Relaxed structures: P-3m1 SiTe2(01-11) on P-1 HfZrO4(110) [baddeleyite (110)]

4 cells of SiTe2(01-11) on 3 of HfZrO4(110), with [10-1-1] along [1-11]; the film is strained by +2.3% and −1.5% in the plane and +0.3% along its normal. The learned potential PET-MAD placed the film on the substrate, for up to three pairs of terminations. DFT then relaxed up to 6 Å on each side of the interface, with the rest of the substrate held and the rest of the film rigid, and the same atoms of each slab alone.

The interface (30 Hf, 120 O, 16 Si, 32 Te and 30 Zr atoms), relaxed in r2SCAN+rVV10:
228
Lattice="6.1154 7.2366 0 -9.7685 7.2366 0 0 0 43.2" pbc="T T F"
O -2.73 4.171 6.809
O 2.565 4.171 6.809
O -1.909 11.407 6.809
O -5.51 4.26 6.859
O -0.215 4.26 6.859
O -8.31 7.136 6.935
O -3.016 7.136 6.935
O 2.279 7.136 6.935
O -4.689 11.496 6.859
O -5.727 7.72 7.138
O -0.432 7.72 7.138
O 4.862 7.72 7.138
Zr -1.393 2.577 7.171
Zr -5.867 9.813 7.171
Zr -0.573 9.813 7.171
Hf -6.779 5.886 7.319
Hf -1.485 5.886 7.319
Hf 3.81 5.886 7.319
O 0.282 2.271 8.292
O -4.192 9.508 8.292
O 1.103 9.508 8.292
Hf -4.044 4.072 8.435
Hf 1.251 4.072 8.435
Hf -3.223 11.308 8.435
Zr -9.341 7.468 8.571
Zr -4.046 7.468 8.571
Zr 1.249 7.468 8.571
O -2.39 2.699 8.825
O -6.864 9.935 8.825
O -1.569 9.935 8.825
O -5.312 5.776 8.893
O -0.017 5.776 8.893
O -4.491 13.013 8.893
O -2.643 5.686 9.006
O 2.652 5.686 9.006
O -1.822 12.922 9.006
O -8.157 7.901 10.363
O -2.862 7.901 10.363
O 2.433 7.901 10.363
O -5.516 7.989 10.433
O -0.221 7.989 10.433
O 5.073 7.989 10.433
O -4.043 3.63 10.513
O 1.252 3.63 10.513
O -3.222 10.866 10.513
Zr -6.701 6.223 10.675
Zr -1.407 6.223 10.675
Zr 3.888 6.223 10.675
Hf -2.334 2.382 10.862
Hf -6.808 9.619 10.862
Hf -1.513 9.619 10.862
O -1.405 4.187 11.108
O -5.879 11.424 11.108
O -0.585 11.423 11.108
O -4.956 5.944 11.831
O 0.339 5.944 11.831
O -4.135 13.181 11.831
Hf 0.399 0.52 12.142
Hf -4.075 7.757 12.142
Hf 1.22 7.757 12.142
Zr -4.963 3.945 12.329
Zr 0.331 3.945 12.329
Zr -4.143 11.182 12.329
O -7.617 6.556 12.449
O -2.322 6.556 12.449
O 2.972 6.556 12.449
O -0.898 2.16 12.544
O -5.372 9.397 12.544
O -0.077 9.397 12.544
O 1.75 2.221 12.593
O -2.724 9.458 12.593
O 2.571 9.458 12.593
O -3.684 4.405 13.998
O 1.611 4.405 13.998
O -1.036 4.466 14.047
O -2.863 11.642 13.998
O -5.509 11.703 14.047
O -0.215 11.703 14.047
O -9.38 7.307 14.142
O -4.085 7.307 14.142
O 1.209 7.307 14.142
Zr -2.265 2.681 14.263
Zr -6.739 9.918 14.263
Zr -1.444 9.918 14.263
Hf -7.627 6.106 14.45
Hf -2.332 6.106 14.45
Hf 2.962 6.106 14.45
O -6.746 7.919 14.761
O -1.452 7.919 14.761
O 3.843 7.919 14.761
O -0.495 2.428 15.455
O -4.969 9.664 15.455
O 0.326 9.664 15.455
Hf -4.909 4.24 15.766
Hf 0.386 4.24 15.766
Hf -4.088 11.477 15.766
Zr -0.503 0.428 15.953
Zr -4.976 7.665 15.953
Zr 0.318 7.665 15.953
O -3.156 3.039 16.073
O 2.139 3.039 16.073
O -2.335 10.276 16.073
O -6.206 5.88 16.169
O -3.557 5.941 16.217
O -0.911 5.88 16.169
O 1.737 5.941 16.217
O 4.384 5.88 16.169
O -2.737 13.178 16.217
O -8.992 8.125 17.622
O -3.697 8.125 17.622
O 1.598 8.125 17.622
O -6.343 8.186 17.671
O -1.049 8.186 17.671
O 4.246 8.186 17.671
O -4.919 3.791 17.767
O 0.376 3.791 17.767
O -4.098 11.027 17.767
Zr -7.572 6.401 17.887
Zr -2.278 6.401 17.887
Zr 3.017 6.401 17.887
Hf -3.166 2.589 18.074
Hf 2.128 2.589 18.074
Hf -2.346 9.826 18.074
O -2.285 4.402 18.385
O 3.009 4.402 18.385
O -1.465 11.639 18.385
O -5.822 6.16 19.11
O -0.541 6.157 19.113
O 4.756 6.161 19.119
Hf -0.426 0.728 19.377
Hf -4.916 7.957 19.397
Hf 0.37 7.965 19.353
Zr -0.536 4.115 19.543
Zr -4.999 11.375 19.559
Zr 0.291 11.37 19.552
O -8.471 6.723 19.695
O -3.188 6.724 19.704
O 2.086 6.719 19.696
O -1.734 2.348 19.78
O 0.919 2.444 19.841
O -6.193 9.61 19.82
O -3.574 9.645 19.831
O -0.914 9.585 19.769
O 1.731 9.666 19.849
O 0.713 4.646 21.182
O -4.587 4.665 21.211
O -3.738 11.851 21.197
O -1.912 4.591 21.294
O -1.107 11.781 21.269
O -0.332 0.434 21.393
O 3.412 4.705 21.444
O 0.45 7.662 21.389
O -4.847 7.553 21.473
Zr -3.176 2.85 21.601
Zr 2.117 2.917 21.632
Zr -2.359 10.072 21.551
Hf -8.471 6.281 21.746
Hf -3.151 6.262 21.721
Hf 2.06 6.298 21.72
O -2.204 8.039 21.893
O 3.117 7.996 22.011
O -7.549 8.116 21.963
O -1.487 2.641 22.908
Hf -5.832 4.327 22.888
Hf -0.452 4.447 22.908
O -0.719 9.828 22.956
O -6 9.893 22.978
Hf -4.832 11.626 23
Zr -5.902 7.849 23.127
Zr -0.53 7.756 23.099
Zr 4.817 7.856 23.112
O -4.216 3.163 23.203
O 1.062 3.191 23.248
O -6.961 6.066 23.248
O -3.379 10.338 23.208
O 0.802 6.116 23.34
O -3.691 13.369 23.333
O -1.74 6.084 23.363
O -4.408 5.982 23.553
O 3.528 6.099 23.789
Si -4.187 5.795 25.19
Si 3.416 6.198 25.457
Te 1.246 8.108 25.621
Te -4.346 8.195 25.84
Te -2.339 4.344 26.035
Te -7.32 8.045 26.048
Te -0.117 11.744 26.012
Te -1.027 0.916 26.09
Te -4.639 11.566 26.124
Te 1.439 4.874 26.451
Si 1.763 10.217 26.813
Si -6.674 10.33 27.031
Te -4.612 6.291 29.189
Te 3.335 6.43 29.229
Te 1.671 9.859 29.31
Te -2.548 10.512 29.319
Te -0.569 3.313 29.446
Te -6.415 9.894 29.511
Te -0.922 6.896 29.938
Si -2.757 4.675 29.961
Te -8.797 6.849 29.985
Si -3.119 8.142 30.041
Si -4.675 11.897 29.966
Si -1.175 0.924 30.08
Te -2.736 4.555 32.557
Te -3.649 8.174 32.557
Te 4.293 8.174 32.557
Te -4.563 11.792 32.557
Si -0.469 3.249 32.794
Si -1.383 6.867 32.794
Si -2.296 10.486 32.794
Si -3.209 14.104 32.794
Te -6.734 5.358 32.9
Te 1.208 5.358 32.9
Te -7.647 8.976 32.9
Te 0.295 8.976 32.9
Si 1.333 4.759 35.361
Si -7.523 8.377 35.361
Si 0.419 8.377 35.361
Si -0.494 11.995 35.361
Te -0.868 3.551 35.54
Te -1.781 7.169 35.54
Te -2.694 10.787 35.54
Te -3.607 14.406 35.54
Te -5.809 6.884 36.444
Te 2.133 6.884 36.444
Te -6.722 10.502 36.444
Te 1.22 10.502 36.444

The strained slab of P-3m1 SiTe2(01-11) alone (16 Si and 32 Te atoms), relaxed in r2SCAN+rVV10:
48
Lattice="6.1154 7.2366 0 -9.7685 7.2366 0 0 0 24" pbc="T T F"
Te 2.068 8.045 6.682
Te -5.383 4.319 6.89
Te 2.279 4.229 6.955
Te -6.545 7.855 6.955
Te -3.33 10.725 7.284
Te -3.973 13.671 7.328
Te -2.601 7.869 7.84
Si 3.399 6.273 7.887
Si -5.687 10.009 7.885
Si -3.636 2.881 8.022
Te -1.561 4.22 8.046
Si -4.716 6.489 7.978
Te 3.037 6.08 10.391
Te -5.729 9.712 10.401
Te -4.769 6.053 10.48
Te 2.157 9.654 10.492
Si -2.346 4.663 10.714
Si -3.283 8.324 10.739
Te -8.964 6.979 10.942
Si 4.57 8.316 10.869
Te -1.95 10.632 10.933
Si -4.28 11.987 10.87
Te -0.07 3.291 11.032
Te -0.992 6.939 11.005
Te -2.818 4.607 13.435
Te -3.731 8.225 13.435
Te 4.211 8.225 13.435
Te -4.644 11.844 13.435
Si -0.551 3.301 13.672
Si -1.464 6.919 13.672
Si -2.377 10.537 13.672
Si -3.291 14.156 13.672
Te -6.815 5.41 13.778
Te 1.127 5.41 13.778
Te -7.728 9.028 13.778
Te 0.214 9.028 13.778
Si 1.251 4.811 16.239
Si -7.604 8.429 16.239
Si 0.338 8.429 16.239
Si -0.576 12.047 16.239
Te -0.949 3.602 16.419
Te -1.863 7.221 16.419
Te 6.08 7.221 16.419
Te -2.776 10.839 16.419
Te -5.891 6.935 17.322
Te 2.051 6.935 17.322
Te -6.804 10.554 17.322
Te 1.138 10.554 17.322
